Relaxed surfaces of Sb2SeGeGa4 (I-4)

Miller indices refer to the conventional cell with roughly a = 5.9 Å, c = 11.8 Å. A slab's termination, or an adsorbate's site, needn't be the most stable one. Unless it was free, the lattice is the bulk crystal's, which may come from another functional.

A (100) slab (12 Ga, 3 Ge, 6 Sb and 3 Se atoms), relaxed in r2SCAN+rVV10:
24
Lattice="5.9398 0 0 0 11.7356 0 0 0 23.0864" pbc="T T F"
Ga 3.693 3.936 7.757
Ga 1.957 2.128 7.924
Sb 0.484 8.244 8.29
Se 2.97 0.014 8.564
Ge 5.76 2.976 8.636
Sb 2.675 6.259 8.682
Ga 1.588 10.066 9.933
Ga 4.484 1.393 10.031
Ga 1.313 4.407 10.031
Ga 4.57 7.542 10.164
Sb 2.97 2.962 11.543
Se 0 5.863 11.543
Ge 2.97 8.889 11.543
Sb 0 11.505 11.543
Ga 1.37 7.542 12.922
Ga 1.456 1.393 13.056
Ga 4.627 4.407 13.056
Ga 4.352 10.066 13.153
Sb 3.265 6.259 14.404
Se 2.969 0.014 14.523
Ge 0.179 2.976 14.451
Sb 5.456 8.244 14.797
Ga 3.983 2.128 15.163
Ga 2.247 3.936 15.33

A (100) slab with CO added as an adsorbate (1 C, 24 Ga, 6 Ge, 1 O, 12 Sb and 6 Se atoms), relaxed in r2SCAN+rVV10 with the first 28 atoms held:
50
Lattice="-11.8795 0 0 -5.9398 -11.7356 0 0 0 23.0864" pbc="T T F"
Ga -14.127 -7.8 6.507
Ga -8.187 -7.8 6.507
Ga -15.863 -9.608 6.674
Ga -9.923 -9.608 6.674
Sb -11.396 -3.491 7.04
Sb -5.456 -3.491 7.04
Se -14.849 -11.721 7.314
Se -8.909 -11.721 7.314
Ge -12.059 -8.76 7.386
Ge -6.119 -8.76 7.386
Sb -9.205 -5.476 7.432
Sb -3.265 -5.476 7.432
Ga -10.292 -1.669 8.683
Ga -4.352 -1.669 8.683
Ga -13.336 -10.342 8.781
Ga -7.396 -10.342 8.781
Ga -10.567 -7.328 8.781
Ga -4.627 -7.328 8.781
Ga -13.249 -4.193 8.914
Ga -7.31 -4.193 8.914
Sb -14.849 -8.773 10.293
Sb -8.91 -8.773 10.293
Se -11.88 -5.873 10.293
Se -5.94 -5.873 10.293
Ge -8.91 -2.846 10.293
Ge -2.97 -2.846 10.293
Sb -11.88 -0.23 10.293
Sb -5.94 -0.23 10.293
Ga -10.519 -4.186 11.683
Ga -4.581 -4.186 11.662
Ga -16.368 -10.351 11.78
Ga -10.428 -10.342 11.812
Ga -13.179 -7.329 11.779
Ga -7.246 -7.324 11.812
Ga -7.533 -1.656 11.905
Ga -1.588 -1.672 11.906
Sb -14.565 -5.514 13.092
Ge -11.715 -8.755 13.197
Ge -5.725 -8.768 13.172
Sb -8.614 -5.469 13.159
Se -14.844 -11.673 13.271
Se -8.895 -11.707 13.268
Sb -6.422 -3.484 13.545
Sb -12.385 -3.504 13.56
Ga -7.867 -9.596 13.926
Ga -13.861 -9.55 13.959
Ga -9.634 -7.805 14.076
Ga -15.609 -7.769 14.221
C -4.127 -7.269 16.142
O -4.35 -6.92 17.199

A (100) slab with CO added as an adsorbate (1 C, 24 Ga, 6 Ge, 1 O, 12 Sb and 6 Se atoms), relaxed in r2SCAN+rVV10 with the first 28 atoms held:
50
Lattice="-11.8795 0 0 -5.9398 -11.7356 0 0 0 23.0864" pbc="T T F"
Ga -14.127 -7.8 6.507
Ga -8.187 -7.8 6.507
Ga -15.863 -9.608 6.674
Ga -9.923 -9.608 6.674
Sb -11.396 -3.491 7.04
Sb -5.456 -3.491 7.04
Se -14.849 -11.721 7.314
Se -8.909 -11.721 7.314
Ge -12.059 -8.76 7.386
Ge -6.119 -8.76 7.386
Sb -9.205 -5.476 7.432
Sb -3.265 -5.476 7.432
Ga -10.292 -1.669 8.683
Ga -4.352 -1.669 8.683
Ga -13.336 -10.342 8.781
Ga -7.396 -10.342 8.781
Ga -10.567 -7.328 8.781
Ga -4.627 -7.328 8.781
Ga -13.249 -4.193 8.914
Ga -7.31 -4.193 8.914
Sb -14.849 -8.773 10.293
Sb -8.91 -8.773 10.293
Se -11.88 -5.873 10.293
Se -5.94 -5.873 10.293
Ge -8.91 -2.846 10.293
Ge -2.97 -2.846 10.293
Sb -11.88 -0.23 10.293
Sb -5.94 -0.23 10.293
Ga -10.512 -4.196 11.672
Ga -4.561 -4.2 11.676
Ga -10.41 -10.356 11.792
Ga -16.367 -10.344 11.809
Ga -13.183 -7.327 11.809
Ga -7.253 -7.319 11.781
Ga -7.524 -1.676 11.902
Ga -1.586 -1.669 11.904
Ge -11.67 -8.764 13.184
Ge -5.816 -8.756 13.159
Sb -14.559 -5.491 13.166
Sb -8.617 -5.493 13.157
Se -14.842 -11.724 13.266
Se -8.922 -11.729 13.264
Sb -12.366 -3.495 13.545
Sb -6.419 -3.501 13.544
Ga -13.817 -9.606 13.899
Ga -7.871 -9.68 14.098
Ga -15.602 -7.836 14.064
Ga -9.594 -7.833 14.114
C -7.437 -10.227 16.035
O -7.132 -10.345 17.119
